Relaxed structures from a DFT study of one Pd atom on free-standing graphene with a single C vacancy, at 2% biaxial tension

They can include metastable forms and reference structures, such as a clean host or a free molecule. Learned potentials proposed many of the starting structures, and made any amorphous part.

A slab (C71Pd), relaxed in r2SCAN+rVV10:
72
Lattice="15.0231 0 0 -7.5115 13.0104 0 0 0 14" pbc="T T F"
C 7.51 0.002 6.338
C 7.51 1.447 6.345
C 7.51 4.338 6.349
C -2.508 5.792 6.34
C -0.002 5.796 6.341
C 2.505 5.792 6.336
C 5.006 5.783 6.342
C 10.013 5.783 6.346
C -1.254 6.512 6.334
C 1.25 6.512 6.332
C 3.755 6.505 6.335
C 11.265 6.505 6.339
C -3.751 7.945 6.34
C 3.748 7.945 6.336
C -1.252 7.953 6.329
C 1.248 7.953 6.326
C -2.501 8.671 6.335
C -0.002 8.674 6.326
C 2.497 8.671 6.331
C -2.494 10.113 6.343
C -0.002 10.118 6.328
C 2.491 10.113 6.34
C -1.249 10.84 6.334
C 1.245 10.84 6.333
C -1.245 12.286 6.339
C 1.242 12.286 6.338
C 5.025 0.002 6.36
C 9.994 0.002 6.359
C 5.016 1.448 6.37
C 10.004 1.448 6.37
C 3.76 2.173 6.4
C 6.26 2.172 6.352
C 8.759 2.172 6.353
C 11.259 2.173 6.401
C -1.264 3.649 6.392
C 1.261 3.65 6.39
C 3.761 3.622 6.368
C 6.261 3.616 6.351
C 8.759 3.616 6.353
C 11.258 3.622 6.371
C 5.009 4.339 6.35
C 10.01 4.339 6.354
C -0.002 4.357 6.374
C 2.513 4.354 6.357
C 12.506 4.354 6.361
C 7.51 5.78 6.351
C 6.258 6.502 6.351
C 8.761 6.502 6.352
C 6.255 7.942 6.368
C 8.765 7.942 6.37
C 4.997 8.657 6.357
C 7.51 8.667 6.4
C 10.022 8.657 6.361
C -4.985 10.093 6.393
C 4.981 10.093 6.39
C -3.741 10.833 6.376
C 3.737 10.833 6.373
C -3.722 12.28 6.392
C 3.719 12.28 6.391
C 12.472 -0.001 6.492
C 2.523 1.458 6.472
C 12.497 1.458 6.471
C -1.275 2.209 6.492
C 1.271 2.21 6.492
C 7.51 10.096 6.473
C -6.237 10.804 6.494
C 6.233 10.804 6.493
C -4.964 13.009 6.494
C -0.002 1.625 6.639
C -6.107 12.199 6.641
C 6.103 12.199 6.639
Pd 15.02 0.001 7.674
